Relaxed surfaces of La2Pd5Ge2 (P4/mmm)

Miller indices refer to the conventional cell with roughly a = 4.4 Å, c = 9.0 Å. A slab's termination, or an adsorbate's site, needn't be the most stable one. Unless it was free, the lattice is the bulk crystal's, which may come from another functional.

A (001) slab (4 Ge, 4 La and 10 Pd atoms), relaxed in RPBE:
18
Lattice="4.4354 0 0 0 8.8707 0 0 0 24.8244" pbc="T T F"
La 0 0 8.287
Ge 2.218 2.245 9.043
Ge 2.218 6.625 9.043
Pd 0 2.205 10.303
Pd 2.218 4.435 10.275
Pd 0 6.666 10.303
Pd 2.218 0 10.385
La 0 4.435 12.321
Pd 2.218 2.218 12.412
Pd 2.218 6.653 12.412
La 0 0 12.503
Pd 2.218 4.435 14.439
Pd 2.218 0 14.55
Pd 0 2.23 14.521
Pd 0 6.64 14.521
Ge 2.218 2.19 15.781
Ge 2.218 6.681 15.781
La 0 4.435 16.538

A (001) slab with H added as an adsorbate (8 Ge, 1 H, 8 La and 20 Pd atoms), relaxed in RPBE with the first 22 atoms held:
37
Lattice="8.8707 0 0 0 8.8707 0 0 0 24.8244" pbc="T T F"
La 0 0 7.037
La 4.435 0 7.037
Ge 2.218 2.245 7.793
Ge 6.653 2.245 7.793
Ge 2.218 6.625 7.793
Ge 6.653 6.625 7.793
Pd 2.218 4.435 9.025
Pd 6.653 4.435 9.025
Pd 2.218 0 9.135
Pd 6.653 0 9.135
Pd 0 2.205 9.053
Pd 4.435 2.205 9.053
Pd 0 6.666 9.053
Pd 4.435 6.666 9.053
La 0 4.435 11.071
La 4.435 4.435 11.071
Pd 2.218 2.218 11.162
Pd 6.653 2.218 11.162
Pd 2.218 6.653 11.162
Pd 6.653 6.653 11.162
La 0 0 11.253
La 4.435 0 11.253
Pd 2.218 4.367 13.119
Pd 2.218 0.026 13.233
Pd 6.653 4.462 13.245
Pd 4.464 2.229 13.276
Pd 8.842 2.229 13.276
Pd 4.526 6.648 13.262
Pd 8.78 6.648 13.262
Pd 6.653 8.868 13.346
Ge 2.218 6.65 14.275
Ge 2.218 2.175 14.457
Ge 6.653 2.253 14.519
Ge 6.653 6.647 14.605
La 0.241 4.455 15.456
La 4.195 4.455 15.456
H 2.218 4.518 16.738

A (001) slab with H added as an adsorbate (8 Ge, 1 H, 8 La and 20 Pd atoms), relaxed in RPBE with the first 22 atoms held:
37
Lattice="8.8707 0 0 0 8.8707 0 0 0 24.8244" pbc="T T F"
La 0 0 7.037
La 4.435 0 7.037
Ge 2.218 2.245 7.793
Ge 6.653 2.245 7.793
Ge 2.218 6.625 7.793
Ge 6.653 6.625 7.793
Pd 2.218 4.435 9.025
Pd 6.653 4.435 9.025
Pd 2.218 0 9.135
Pd 6.653 0 9.135
Pd 0 2.205 9.053
Pd 4.435 2.205 9.053
Pd 0 6.666 9.053
Pd 4.435 6.666 9.053
La 0 4.435 11.071
La 4.435 4.435 11.071
Pd 2.218 2.218 11.162
Pd 6.653 2.218 11.162
Pd 2.218 6.653 11.162
Pd 6.653 6.653 11.162
La 0 0 11.253
La 4.435 0 11.253
Pd 2.226 4.436 13.188
Pd 6.645 4.436 13.188
Pd 2.224 0 13.29
Pd 6.647 0 13.29
Pd 0 2.208 13.255
Pd 4.435 2.206 13.26
Pd 0 6.663 13.256
Pd 4.435 6.665 13.261
Ge 2.212 2.214 14.474
Ge 6.658 2.214 14.474
Ge 2.213 6.658 14.476
Ge 6.658 6.658 14.476
La 4.435 4.436 15.322
La 0 4.436 15.545
H 0 4.432 17.692

A (001) slab with CO added as an adsorbate (1 C, 8 Ge, 8 La, 1 O and 20 Pd atoms), relaxed in RPBE with the first 22 atoms held:
38
Lattice="8.8707 0 0 0 8.8707 0 0 0 24.8244" pbc="T T F"
La 0 0 7.037
La 4.435 0 7.037
Ge 2.218 2.245 7.793
Ge 6.653 2.245 7.793
Ge 2.218 6.625 7.793
Ge 6.653 6.625 7.793
Pd 2.218 4.435 9.025
Pd 6.653 4.435 9.025
Pd 2.218 0 9.135
Pd 6.653 0 9.135
Pd 0 2.205 9.053
Pd 4.435 2.205 9.053
Pd 0 6.666 9.053
Pd 4.435 6.666 9.053
La 0 4.435 11.071
La 4.435 4.435 11.071
Pd 2.218 2.218 11.162
Pd 6.653 2.218 11.162
Pd 2.218 6.653 11.162
Pd 6.653 6.653 11.162
La 0 0 11.253
La 4.435 0 11.253
Pd 2.195 4.437 13.09
Pd 6.662 4.432 13.201
Pd 6.662 -0.001 13.316
Pd 4.479 2.247 13.271
Pd 8.85 2.238 13.276
Pd 4.476 6.624 13.272
Pd 8.853 6.631 13.276
Pd 2.204 8.868 13.279
Ge 2.237 2.234 14.409
Ge 2.237 6.636 14.418
Ge 6.657 2.231 14.52
Ge 6.657 6.636 14.514
La 0.136 4.433 15.507
La 4.273 4.434 15.54
C 2.313 4.434 17.091
O 1.326 4.434 17.803

A (001) slab (8 Ge, 8 La and 20 Pd atoms), relaxed in RPBE with the first 22 atoms held:
36
Lattice="8.8707 0 0 0 8.8707 0 0 0 24.8244" pbc="T T F"
La 0 0 7.037
La 4.435 0 7.037
Ge 2.218 2.245 7.793
Ge 6.653 2.245 7.793
Ge 2.218 6.625 7.793
Ge 6.653 6.625 7.793
Pd 2.218 4.435 9.025
Pd 6.653 4.435 9.025
Pd 2.218 0 9.135
Pd 6.653 0 9.135
Pd 0 2.205 9.053
Pd 4.435 2.205 9.053
Pd 0 6.666 9.053
Pd 4.435 6.666 9.053
La 0 4.435 11.071
La 4.435 4.435 11.071
Pd 2.218 2.218 11.162
Pd 6.653 2.218 11.162
Pd 2.218 6.653 11.162
Pd 6.653 6.653 11.162
La 0 0 11.253
La 4.435 0 11.253
Pd 2.217 4.435 13.199
Pd 6.655 4.434 13.193
Pd 2.217 0 13.295
Pd 6.655 0 13.293
Pd 0.003 2.217 13.273
Pd 4.434 2.215 13.274
Pd 0.003 6.654 13.273
Pd 4.433 6.655 13.274
Ge 2.219 2.196 14.522
Ge 6.652 2.199 14.515
Ge 2.219 6.675 14.523
Ge 6.652 6.671 14.513
La 0.001 4.435 15.29
La 4.435 4.435 15.291

A (001) slab (8 Ge, 8 La and 20 Pd atoms), relaxed in r2SCAN:
36
Lattice="4.3711 0 0 0 8.7423 0 0 0 33.6758" pbc="T T F"
La 0 0 8.233
Ge 2.186 2.217 9.014
Ge 2.186 6.525 9.014
Pd 2.186 4.371 10.244
Pd 2.186 0 10.327
Pd 0 2.184 10.26
Pd 0 6.558 10.26
Pd 2.186 2.184 12.307
La 0 4.371 12.269
Pd 2.186 6.558 12.307
La 0 0 12.383
Pd 2.186 4.371 14.339
Pd 2.186 0 14.381
Pd 0 2.22 14.358
Pd 0 6.523 14.358
Ge 2.186 2.196 15.562
Ge 2.186 6.546 15.562
La 0 0 16.839
La 0 4.371 16.837
Ge 2.186 2.175 18.113
Ge 2.186 6.567 18.113
Pd 2.186 0 19.337
Pd 0 2.152 19.317
Pd 2.186 4.371 19.295
Pd 0 6.591 19.317
La 0 4.371 21.293
La 0 0 21.406
Pd 2.186 2.187 21.369
Pd 2.186 6.555 21.369
Pd 2.186 4.371 23.349
Pd 2.186 0 23.432
Pd 0 2.187 23.415
Pd 0 6.555 23.415
Ge 2.186 2.154 24.662
Ge 2.186 6.588 24.662
La 0 4.371 25.443

A (001) slab (4 Ge, 4 La and 10 Pd atoms), relaxed in r2SCAN with the first 9 atoms held:
18
Lattice="4.3711 0 0 0 4.3711 0 0 0 32.4056" pbc="T T F"
La 0 0 12.329
Pd 2.186 2.186 12.329
Pd 2.186 0 14.361
Pd 0 2.186 14.361
Ge 2.186 2.186 15.568
La 0 0 16.838
Ge 2.186 2.186 18.108
Pd 2.186 0 19.315
Pd 0 2.186 19.315
La 0 0 8.15
Ge 2.186 2.186 8.898
Pd 2.186 0 10.272
Pd 0 2.186 10.272
La 0 0 21.35
Pd 2.186 2.186 21.39
Pd 2.186 0 23.406
Pd 0 2.186 23.406
Ge 2.186 2.186 24.529

A (113) slab (20 Ge, 20 La and 50 Pd atoms), relaxed in r2SCAN:
90
Lattice="6.1817 0 0 0 25.8691 0 0 0 26.4146" pbc="T T F"
La 0 3.465 8.035
Pd 1.711 19.394 8.232
Pd 4.47 19.394 8.232
Ge 3.091 4.077 8.592
Ge 0 0.291 8.735
Pd 1.45 6.004 8.673
Pd 4.732 6.004 8.673
La 3.091 8.405 8.844
La 0 21.576 8.852
Ge 3.091 12.812 8.974
Ge 0 17.902 9.159
Pd 3.091 21.643 9.157
Pd 0 8.431 9.256
Pd 1.455 24.155 9.295
Pd 4.726 24.155 9.295
Pd 1.588 10.905 9.512
Pd 4.594 10.905 9.512
La 3.091 0.973 9.79
La 0 13.783 9.88
Pd 1.585 3.739 10.649
Pd 4.597 3.739 10.649
Ge 3.091 14.654 10.649
Pd 1.47 16.549 10.654
Pd 4.712 16.549 10.654
Ge 0 1.787 10.799
La 3.091 19.121 10.872
Ge 3.091 23.477 11.036
Pd 3.091 6.244 11.117
La 0 6.273 11.212
Pd 0 19.239 11.248
Ge 0 10.543 11.35
Pd 1.683 8.742 11.591
Pd 4.498 8.742 11.591
Pd 1.473 21.634 11.572
Pd 4.708 21.634 11.572
La 0 24.552 11.948
La 3.091 11.605 12.164
Pd 1.587 1.552 12.691
Pd 4.594 1.552 12.691
Pd 1.65 14.516 12.738
Pd 4.532 14.516 12.738
Ge 3.091 25.431 12.758
Ge 0 12.63 12.852
Pd 0 4.071 13.207
La 3.091 4.071 13.207
La 0 17.006 13.207
Pd 3.091 17.006 13.207
Ge 0 21.382 13.563
Pd 1.587 6.591 13.723
Pd 4.594 6.591 13.723
Ge 3.091 8.581 13.656
Pd 1.65 19.496 13.677
Pd 4.532 19.496 13.677
La 3.091 22.407 14.251
La 0 9.46 14.467
Pd 1.473 12.378 14.843
Pd 4.708 12.378 14.843
Pd 1.683 25.27 14.823
Pd 4.498 25.27 14.823
Ge 0 23.469 15.064
La 0 1.87 15.203
Pd 0 14.773 15.166
Pd 3.091 1.899 15.298
Ge 3.091 10.535 15.379
La 3.091 14.891 15.542
Ge 0 6.356 15.616
Pd 1.585 4.403 15.766
Pd 4.597 4.403 15.766
Pd 1.47 17.462 15.761
Pd 4.712 17.462 15.761
Ge 3.091 19.358 15.766
La 0 20.229 16.534
La 3.091 7.17 16.624
Pd 1.588 23.107 16.903
Pd 4.594 23.107 16.903
Pd 1.455 9.857 17.12
Pd 4.726 9.857 17.12
Pd 0 25.581 17.159
Pd 3.091 12.369 17.257
Ge 0 16.11 17.256
Ge 3.091 21.2 17.441
La 0 12.436 17.562
La 3.091 25.607 17.571
Pd 1.45 2.139 17.742
Pd 4.732 2.139 17.742
Ge 0 7.851 17.68
Ge 3.091 4.066 17.822
Pd 1.711 14.618 18.183
Pd 4.47 14.618 18.183
La 0 4.678 18.379

A (112) slab (10 Ge, 10 La and 25 Pd atoms), relaxed in r2SCAN:
45
Lattice="6.1817 0 0 0 10.9332 0 0 0 27.2738" pbc="T T F"
Ge 0 0.87 7.808
La 0 7.245 8.409
La 3.091 2.032 8.523
Pd 1.475 9.94 8.544
Pd 4.707 9.94 8.544
Pd 1.675 4.875 8.748
Pd 4.507 4.875 8.748
Pd 3.091 7.373 8.771
Ge 0 3.027 9.079
Ge 3.091 9.992 10.378
Pd 1.439 8.222 10.946
Pd 4.743 8.222 10.946
La 0 0.196 11.037
Pd 1.492 3.136 11.146
Pd 4.69 3.136 11.146
Pd 0 5.682 11.139
La 3.091 5.693 11.178
Ge 3.091 1.288 11.669
Ge 0 8.296 12.959
Pd 1.569 1.405 13.648
Pd 4.613 1.405 13.648
La 0 3.943 13.637
Pd 3.091 3.943 13.637
Pd 1.569 6.481 13.625
Pd 4.613 6.481 13.625
La 3.091 9.41 13.637
Ge 0 10.523 14.315
Ge 3.091 6.598 15.604
Pd 0 2.204 16.135
La 3.091 2.193 16.096
Pd 1.492 4.749 16.128
Pd 4.69 4.749 16.128
La 0 7.69 16.237
Pd 1.439 10.597 16.328
Pd 4.743 10.597 16.328
Ge 3.091 8.827 16.895
Ge 0 4.859 18.195
Pd 3.091 0.513 18.503
Pd 1.675 3.011 18.526
Pd 4.507 3.011 18.526
Pd 1.475 8.879 18.73
Pd 4.707 8.879 18.73
La 3.091 5.854 18.751
La 0 0.641 18.865
Ge 0 7.016 19.465

A (102) slab (16 Ge, 16 La and 40 Pd atoms), relaxed in r2SCAN with the first 28 atoms held:
72
Lattice="8.7423 0 0 0 12.5598 0 0 0 28.1938" pbc="T T F"
Ge 2.186 2.628 11.998
Ge 6.557 2.628 11.998
Pd 0 9.455 12.528
Pd 4.371 9.455 12.528
La 0 0.195 12.683
La 4.371 0.195 12.683
La 0 6.475 12.683
La 4.371 6.475 12.683
Pd 0 3.495 12.838
Pd 4.371 3.495 12.838
Ge 2.186 10.321 13.368
Ge 6.557 10.321 13.368
Pd 2.186 7.934 14.097
Pd 6.557 7.934 14.097
Pd 2.186 4.954 14.252
Pd 6.557 4.954 14.252
Pd 2.186 1.973 14.407
Pd 6.557 1.973 14.407
Ge 2.186 12.145 15.136
Ge 6.557 12.145 15.136
Pd 0 6.412 15.666
Pd 4.371 6.412 15.666
La 0 3.432 15.821
La 4.371 3.432 15.821
La 0 9.712 15.821
La 4.371 9.712 15.821
Pd 0 0.452 15.976
Pd 4.371 0.452 15.976
Pd 2.186 2.959 8.061
Pd 2.186 7.865 8.395
Pd 6.557 7.929 8.394
Pd 2.186 11.016 8.351
Pd 6.557 10.978 8.368
Ge 2.186 5.422 8.728
Ge 6.557 5.526 8.801
La 0.006 9.404 9.49
La 4.365 9.404 9.49
Ge 2.186 0.88 9.642
La 4.474 3.253 9.619
La 8.639 3.253 9.619
Pd 0.027 6.376 9.648
Pd 4.344 6.376 9.648
Pd 0.006 12.376 9.659
Pd 4.365 12.376 9.659
Ge 6.557 0.86 9.899
Pd 2.186 11.011 11.015
Pd 6.557 11.018 11.027
Pd 2.186 5.012 11.235
Pd 2.186 7.946 11.195
Pd 6.557 7.949 11.19
Pd 6.557 5.033 11.288
Ge 2.186 7.35 16.54
Ge 6.557 7.334 16.525
Pd 6.557 1.9 17.302
Pd 2.186 4.935 17.268
Pd 6.557 4.923 17.258
Pd 2.186 1.869 17.36
Pd 2.186 11.512 17.595
Pd 6.557 11.494 17.566
Ge 2.186 8.985 18.632
Ge 6.557 8.981 18.589
Pd -0.001 10.08 18.691
Pd 4.372 10.08 18.691
Pd 4.532 3.472 18.78
Pd 8.581 3.472 18.78
La 4.376 6.629 18.849
La 8.737 6.629 18.849
La 4.388 0.461 18.985
La 8.726 0.461 18.985
Ge 2.186 3.458 19.318
Ge 6.557 4.545 19.82
Pd 6.557 2.041 20.034
